Relaxed structures from a DFT study of CH3NC(CH3)NCH adsorbed on Al/Ni-terminated NiAl(110)

They can include metastable forms and reference structures, such as a clean host or a free molecule. Learned potentials proposed many of the starting structures, and made any amorphous part.

A slab (Al32C4H7N2Ni32), relaxed in rev-vdW-DF2 with the first 32 atoms held:
77
Lattice="9.9787 0 0 -3.3262 9.408 0 0 0 25" pbc="T T F"
Ni 0 0 6
Al 2.495 0 6
Ni 4.989 0 6
Al 7.484 0 6
Al -0.832 2.352 6
Ni 1.663 2.352 6
Al 4.158 2.352 6
Ni 6.652 2.352 6
Ni -1.663 4.704 6
Al 0.832 4.704 6
Ni 3.326 4.704 6
Al 5.821 4.704 6
Al -2.495 7.056 6
Ni 0 7.056 6
Al 2.495 7.056 6
Ni 4.989 7.056 6
Al 0.832 1.176 8.037
Ni 3.326 1.176 8.037
Al 5.821 1.176 8.037
Ni 8.316 1.176 8.037
Ni 0 3.528 8.037
Al 2.495 3.528 8.037
Ni 4.989 3.528 8.037
Al 7.484 3.528 8.037
Al -0.832 5.88 8.037
Ni 1.663 5.88 8.037
Al 4.158 5.88 8.037
Ni 6.653 5.88 8.037
Ni -1.663 8.232 8.037
Al 0.832 8.232 8.037
Ni 3.326 8.232 8.037
Al 5.821 8.232 8.037
Al 2.498 0.009 10.029
Al 4.162 2.356 10.044
Ni -1.653 4.698 10.038
Ni 3.33 4.704 10.025
Al 5.813 4.688 10.032
Ni 0.007 7.067 10.018
Al 2.495 7.052 10.041
Al 7.48 7.055 10.045
Ni 1.649 9.406 10.019
Ni 6.682 2.337 10.059
Al -0.813 2.359 10.069
Ni 1.644 2.367 10.068
Al 0.837 4.718 10.055
Ni 4.999 7.05 10.058
Al 4.152 9.394 10.079
Ni 6.629 9.406 10.122
Ni 6.641 5.842 11.944
Ni -1.631 8.227 11.918
Ni 3.344 1.192 11.971
Ni 8.196 1.202 12.036
Ni 4.969 3.526 11.979
Ni 1.666 5.912 11.979
Ni 3.29 8.186 11.975
Al 0.937 1.139 12.124
Ni -0.005 3.65 12.081
Al 7.438 3.564 12.107
Al 5.777 1.156 12.154
Al 2.49 3.55 12.161
Al -0.847 5.929 12.151
Al 4.144 5.864 12.16
Al 0.824 8.24 12.17
Al 5.816 8.157 12.287
C -0.914 2.619 13.448
N -0.448 1.29 13.526
N 5.989 8.557 14.25
H 8.514 2.936 14.353
C 9.376 0.411 14.588
H 6.14 6.536 14.721
C 6.022 7.494 15.248
H 5.082 7.46 15.822
H 6.87 7.612 15.942
C 9.315 0.956 15.975
H 0.04 1.793 16.088
H 8.301 1.347 16.17
H 9.53 0.189 16.726

A slab (Al32C4H7N2Ni32), relaxed in rev-vdW-DF2 with the first 32 atoms held:
77
Lattice="9.9787 0 0 -3.3262 9.408 0 0 0 25" pbc="T T F"
Ni 0 0 6
Al 2.495 0 6
Ni 4.989 0 6
Al 7.484 0 6
Al -0.832 2.352 6
Ni 1.663 2.352 6
Al 4.158 2.352 6
Ni 6.652 2.352 6
Ni -1.663 4.704 6
Al 0.832 4.704 6
Ni 3.326 4.704 6
Al 5.821 4.704 6
Al -2.495 7.056 6
Ni 0 7.056 6
Al 2.495 7.056 6
Ni 4.989 7.056 6
Al 0.832 1.176 8.037
Ni 3.326 1.176 8.037
Al 5.821 1.176 8.037
Ni 8.316 1.176 8.037
Ni 0 3.528 8.037
Al 2.495 3.528 8.037
Ni 4.989 3.528 8.037
Al 7.484 3.528 8.037
Al -0.832 5.88 8.037
Ni 1.663 5.88 8.037
Al 4.158 5.88 8.037
Ni 6.653 5.88 8.037
Ni -1.663 8.232 8.037
Al 0.832 8.232 8.037
Ni 3.326 8.232 8.037
Al 5.821 8.232 8.037
Al 2.465 0.004 10.029
Al 4.13 2.354 10.039
Ni 3.33 4.73 10.002
Al 5.827 4.716 10.021
Al -2.487 7.064 10.04
Ni 0.002 7.082 10.012
Al 2.495 7.066 10.023
Ni 5.003 7.051 10.014
Ni 4.979 0.017 10.062
Ni 9.925 0.013 10.054
Ni 6.627 2.342 10.109
Ni 1.621 2.374 10.062
Ni -1.649 4.684 10.079
Al 0.827 4.716 10.081
Al 4.132 9.407 10.055
Al 9.127 2.362 10.154
Ni 4.974 3.58 11.905
Ni 3.237 1.161 11.96
Ni 6.677 5.88 11.962
Ni 1.717 5.962 11.969
Ni -1.662 8.24 11.979
Ni 3.306 8.165 11.957
Ni 8.265 0.918 12.102
Al 0.81 1.156 12.094
Al 2.56 3.564 12.09
Al 7.44 3.581 12.133
Al -0.81 5.937 12.123
Al 5.638 1.194 12.23
Ni 0.149 3.643 12.152
Al 4.18 5.88 12.168
Al 5.846 8.142 12.164
Al 0.811 8.24 12.175
N 7.861 2.355 13.603
C 7.015 1.245 13.654
N -0.148 3.396 14.109
H 7.12 0.591 14.528
C 8.838 2.659 14.538
H 1.326 4.791 14.592
C 0.825 3.932 15.059
H 1.597 3.181 15.302
H 8.882 1.023 15.901
C 8.682 2.109 15.921
H 0.35 4.275 15.992
H 7.653 2.245 16.282
H -0.599 2.562 16.63

A slab (Al32C4H7N2Ni32), relaxed in rev-vdW-DF2 with the first 32 atoms held:
77
Lattice="9.9787 0 0 -3.3262 9.408 0 0 0 25" pbc="T T F"
Ni 0 0 6
Al 2.495 0 6
Ni 4.989 0 6
Al 7.484 0 6
Al -0.832 2.352 6
Ni 1.663 2.352 6
Al 4.158 2.352 6
Ni 6.652 2.352 6
Ni -1.663 4.704 6
Al 0.832 4.704 6
Ni 3.326 4.704 6
Al 5.821 4.704 6
Al -2.495 7.056 6
Ni 0 7.056 6
Al 2.495 7.056 6
Ni 4.989 7.056 6
Al 0.832 1.176 8.037
Ni 3.326 1.176 8.037
Al 5.821 1.176 8.037
Ni 8.316 1.176 8.037
Ni 0 3.528 8.037
Al 2.495 3.528 8.037
Ni 4.989 3.528 8.037
Al 7.484 3.528 8.037
Al -0.832 5.88 8.037
Ni 1.663 5.88 8.037
Al 4.158 5.88 8.037
Ni 6.653 5.88 8.037
Ni -1.663 8.232 8.037
Al 0.832 8.232 8.037
Ni 3.326 8.232 8.037
Al 5.821 8.232 8.037
Ni 4.996 0.011 10.018
Ni 6.638 2.35 10.019
Al 4.162 2.361 10.029
Al 5.825 4.708 10.044
Ni 0.011 7.05 10.038
Al 7.476 7.04 10.032
Ni 4.993 7.056 10.025
Al -0.836 9.407 10.045
Al 4.158 9.404 10.041
Al 9.142 2.338 10.079
Ni 1.639 2.35 10.123
Ni -1.634 4.69 10.059
Al 0.85 4.711 10.069
Ni 3.307 4.719 10.068
Al 2.5 7.07 10.055
Ni -3.317 9.402 10.058
Ni 3.358 1.171 11.918
Ni -1.675 8.194 11.944
Ni 8.279 1.13 11.975
Ni 5.007 3.544 11.971
Ni -0.119 3.554 12.036
Ni 6.632 5.878 11.979
Ni 3.329 8.264 11.979
Al 2.6 3.491 12.125
Al -0.878 5.916 12.107
Ni 1.657 6.001 12.081
Al 5.813 1.184 12.17
Al 7.44 3.508 12.153
Al 4.152 5.901 12.161
Al 5.807 8.215 12.16
Al 0.816 8.28 12.152
Al 0.827 1.101 12.286
C 0.749 4.97 13.449
N 1.215 3.641 13.527
N 0.998 1.501 14.25
H 0.196 5.287 14.353
C 1.058 2.762 14.588
H -2.184 8.887 14.721
C 1.026 0.438 15.248
H 0.084 0.406 15.82
H 1.871 0.553 15.944
C 0.991 3.305 15.976
H 1.668 4.164 16.085
H -0.035 3.662 16.181
H 1.235 2.544 16.724
